Relaxed structures from a DFT study of one Rh atom on free-standing pristine monolayer 1T-PtS2

They can include metastable forms and reference structures, such as a clean host or a free molecule. Learned potentials proposed many of the starting structures, and made any amorphous part.

A slab (Pt16RhS32, net moment 3 μB), relaxed in r2SCAN+rVV10:
49
Lattice="14.0943 0 0 -7.0471 12.206 0 0 0 16" pbc="T T F"
S 0.934 2.575 6.105
S 11.384 2.592 6.09
S 6.173 11.618 6.091
S 4.41 2.54 6.181
S 7.923 2.535 6.184
S -0.881 5.584 6.189
S 2.64 5.604 6.181
S 6.156 5.591 6.168
S 9.676 5.605 6.166
S -2.643 8.648 6.187
S 4.393 8.649 6.184
S 7.928 8.632 6.166
S 0.881 8.651 6.193
S -4.415 11.705 6.189
S -0.879 11.698 6.193
S 2.656 11.707 6.194
Pt -0.879 1.529 7.187
Pt 2.635 1.54 7.421
Pt 6.165 1.528 7.435
Pt 9.695 1.549 7.428
Pt 0.888 4.566 7.421
Pt 4.402 4.578 7.423
Pt 7.921 4.579 7.414
Pt 11.44 4.575 7.419
Pt -0.883 7.626 7.435
Pt 2.642 7.63 7.436
Pt 6.162 7.625 7.414
Pt 9.681 7.626 7.418
Pt -2.648 10.683 7.434
Pt 0.887 10.686 7.44
Pt 4.425 10.676 7.428
Pt 7.919 10.675 7.42
S 0.812 0.525 8.675
S 4.392 0.513 8.684
S 7.935 0.516 8.689
S 11.515 0.549 8.659
S -0.903 3.495 8.675
S 2.641 3.561 8.681
S 6.163 3.566 8.674
S 9.683 3.571 8.673
S -2.647 6.608 8.68
S 0.877 6.602 8.684
S 4.406 6.609 8.675
S 7.92 6.609 8.661
S -4.412 9.665 8.68
S -0.882 9.665 8.68
S 2.651 9.669 8.689
S 6.171 9.656 8.673
Rh -0.868 1.535 9.91

A slab (Pt16RhS32, net moment 3 μB), relaxed in r2SCAN+rVV10:
49
Lattice="14.0943 0 0 -7.0471 12.206 0 0 0 16" pbc="T T F"
S 0.883 2.543 6.014
S 11.446 2.543 6.013
S 4.445 2.569 5.978
S 7.885 2.568 5.978
S 6.164 5.548 5.978
S -0.883 5.596 6.015
S 2.637 5.598 6.013
S 9.691 5.598 6.012
S -2.644 8.647 6.015
S 0.878 8.647 6.015
S 4.406 8.644 6.013
S 7.923 8.645 6.014
S -4.406 11.703 6.014
S -0.883 11.695 6.013
S 2.639 11.704 6.013
S 6.164 11.699 5.984
Pt -0.883 1.529 7.245
Pt 6.164 1.532 7.248
Pt 4.407 4.576 7.248
Pt 7.922 4.576 7.248
Pt -6.167 10.681 7.245
Pt 4.4 10.681 7.244
Pt 2.655 1.535 7.256
Pt 9.674 1.535 7.256
Pt 0.881 4.578 7.261
Pt 11.448 4.578 7.261
Pt -0.883 7.63 7.264
Pt 2.642 7.628 7.262
Pt 6.164 7.614 7.257
Pt 9.686 7.628 7.261
Pt -2.644 10.684 7.262
Pt 0.878 10.684 7.261
S 4.408 0.518 8.502
S 7.92 0.518 8.502
S -0.883 3.557 8.507
S 2.651 3.563 8.502
S 6.165 3.561 8.502
S 9.678 3.563 8.502
S -2.646 6.612 8.511
S 0.88 6.612 8.512
S 4.406 6.604 8.502
S 7.922 6.604 8.502
S -4.411 9.667 8.508
S -0.883 9.666 8.512
S 2.644 9.667 8.507
S 0.757 0.44 8.575
S 11.567 0.441 8.572
S 6.163 9.802 8.572
Rh 6.162 11.696 10.022

A slab (Pt16RhS32, net moment 3 μB), relaxed in r2SCAN+rVV10:
49
Lattice="14.0943 0 0 -7.0471 12.206 0 0 0 16" pbc="T T F"
S 7.923 8.624 6.106
S -4.328 11.775 6.09
S 6.09 11.77 6.091
S 0.879 2.567 6.194
S 4.397 2.593 6.183
S 7.928 2.595 6.169
S 11.457 2.593 6.186
S -0.881 5.634 6.195
S 2.638 5.633 6.194
S 6.158 5.631 6.18
S 9.695 5.636 6.185
S -2.655 8.693 6.191
S 0.878 8.687 6.188
S 4.411 8.692 6.19
S -0.871 11.745 6.168
S 2.625 11.747 6.165
Pt -6.17 10.719 7.187
Pt 13.195 1.55 7.427
Pt 2.657 1.552 7.429
Pt 6.168 1.573 7.414
Pt 9.685 1.572 7.415
Pt -2.645 4.62 7.438
Pt 0.879 4.61 7.441
Pt 4.404 4.619 7.434
Pt 7.926 4.621 7.424
Pt -4.424 7.671 7.423
Pt -0.887 7.673 7.437
Pt 2.643 7.673 7.435
Pt 6.176 7.67 7.421
Pt -2.643 10.734 7.423
Pt 0.878 10.731 7.419
Pt 4.4 10.731 7.419
S 0.884 0.468 8.653
S 11.439 0.549 8.674
S 4.414 0.552 8.674
S 7.927 0.559 8.662
S -0.884 3.59 8.69
S 2.642 3.592 8.69
S 6.17 3.602 8.674
S 9.683 3.602 8.677
S -2.654 6.662 8.687
S 0.878 6.652 8.682
S 4.409 6.661 8.685
S 7.924 6.656 8.682
S -0.885 9.71 8.683
S 2.644 9.71 8.68
S -4.449 9.757 8.677
S 6.211 9.754 8.678
Rh -6.167 10.704 9.911

A slab (Pt16RhS32, net moment 3 μB), relaxed in r2SCAN+rVV10:
49
Lattice="14.0943 0 0 -7.0471 12.206 0 0 0 16" pbc="T T F"
S 1.251 2.525 6.545
S 11.077 2.525 6.543
Pt -0.883 1.813 6.7
S 4.475 2.586 6.713
S 7.852 2.587 6.713
S -0.882 5.487 6.746
S 6.164 11.767 6.715
S 2.648 5.606 6.753
S 9.68 5.606 6.752
S 6.164 5.673 6.765
S -2.633 8.609 6.777
S 0.867 8.609 6.776
S 4.401 8.717 6.802
S 7.928 8.717 6.802
S -4.356 11.688 6.79
S -0.883 11.67 6.79
S 2.589 11.688 6.789
Pt 2.784 1.52 8.006
Pt 6.164 1.522 8.015
Pt 9.544 1.52 8.004
Pt 0.891 4.46 7.976
Pt 11.438 4.46 7.975
Pt 4.423 4.61 7.993
Pt 7.905 4.61 7.993
Pt -0.883 7.546 8.004
Pt 2.64 7.623 8.021
Pt 9.688 7.623 8.021
Pt 6.164 7.696 8.041
Pt -2.624 10.638 8.044
Pt 0.858 10.638 8.043
Pt -6.149 10.786 8.065
Pt 4.383 10.785 8.064
Rh 13.211 1.209 9.249
S 2.693 3.551 9.239
S 6.164 3.575 9.243
S 9.636 3.551 9.238
S -2.649 6.512 9.232
S 0.883 6.513 9.233
S 4.462 0.468 9.305
S 7.867 0.468 9.305
S 4.411 6.636 9.266
S 7.917 6.636 9.267
S -4.405 9.646 9.28
S -0.883 9.577 9.275
S 2.639 9.647 9.279
S 6.164 9.76 9.301
S -0.883 3.476 9.352
S 1.241 0.536 9.457
S 11.087 0.536 9.455

A slab (Pt16RhS32, net moment 3 μB), relaxed in r2SCAN+rVV10:
49
Lattice="14.0943 0 0 -7.0471 12.206 0 0 0 16" pbc="T T F"
Pt 12.709 1.431 6.23
S 11.04 2.878 6.445
S 6.246 11.427 6.659
S 2.675 11.706 6.846
S 0.823 2.458 6.879
S 7.872 2.558 6.889
S -0.876 5.606 6.883
S 2.626 5.576 6.929
S 6.141 5.609 6.935
S 9.648 5.69 6.913
S 0.888 8.646 6.918
S 4.407 8.628 6.91
S 4.373 2.519 6.966
S -2.639 8.663 6.989
S 7.959 8.687 6.991
S -4.385 11.698 7.034
S -0.884 11.694 6.953
Pt 9.731 1.566 8.046
Pt 0.836 4.537 8.146
Pt 11.44 4.58 8.072
Pt 0.917 10.69 8.149
Pt 4.438 10.702 8.105
Pt 6.175 1.53 8.19
Pt 4.383 4.572 8.188
Pt 7.916 4.594 8.153
Pt -4.392 7.646 8.242
Pt -0.862 7.622 8.18
Pt 2.647 7.62 8.165
Pt 6.167 7.643 8.188
Pt 2.638 1.483 8.302
Pt -6.148 10.724 8.277
Pt -2.612 10.68 8.251
Rh -0.565 1.355 8.59
S -0.925 3.462 9.34
S 9.709 3.56 9.326
S 8.013 0.527 9.383
S 11.498 0.528 9.358
S 2.601 3.567 9.445
S 6.172 3.569 9.421
S -2.598 6.567 9.442
S 0.887 6.571 9.402
S 4.403 6.613 9.417
S 7.921 6.608 9.443
S -0.819 9.658 9.444
S 2.688 9.691 9.379
S 6.141 9.687 9.433
S 4.461 0.518 9.494
S -4.388 9.676 9.52
S 1.087 0.407 9.77

A slab (Pt16RhS32, net moment 3 μB), relaxed in r2SCAN+rVV10:
49
Lattice="14.0943 0 0 -7.0471 12.206 0 0 0 16" pbc="T T F"
S 0.848 3.332 6.251
Rh 0.846 1.279 6.567
S 4.362 2.491 7.14
S 11.426 2.491 7.141
S -0.983 5.71 7.11
S 2.677 5.71 7.11
S 7.894 2.525 7.167
S 6.143 5.591 7.175
S 9.645 5.591 7.175
S -2.675 8.647 7.223
S 4.369 8.647 7.224
S 7.894 8.614 7.212
S 0.847 8.655 7.241
S -4.472 11.643 7.168
S 6.166 11.642 7.169
S -0.908 11.668 7.22
S 2.602 11.667 7.221
Pt 0.847 4.649 8.21
Pt 2.632 1.433 8.42
Pt 13.156 1.434 8.421
Pt 6.13 1.515 8.426
Pt 9.659 1.515 8.427
Pt 4.356 4.56 8.367
Pt 7.894 4.561 8.419
Pt 11.432 4.561 8.367
Pt -0.921 7.638 8.473
Pt 2.615 7.638 8.474
Pt 6.129 7.603 8.453
Pt 9.659 7.603 8.453
Pt 7.894 10.628 8.474
Pt -2.659 10.663 8.483
Pt 0.847 10.675 8.495
Pt 4.354 10.663 8.484
S -0.827 3.534 9.475
S 2.521 3.533 9.475
S 6.106 3.55 9.646
S 9.683 3.55 9.646
S 0.847 0.495 9.674
S 4.425 0.505 9.738
S 7.894 0.522 9.714
S 11.364 0.505 9.738
S -2.675 6.564 9.676
S 0.847 6.572 9.703
S 4.369 6.563 9.677
S 7.894 6.578 9.688
S -4.433 9.635 9.722
S 6.127 9.635 9.723
S -0.918 9.672 9.748
S 2.611 9.672 9.749
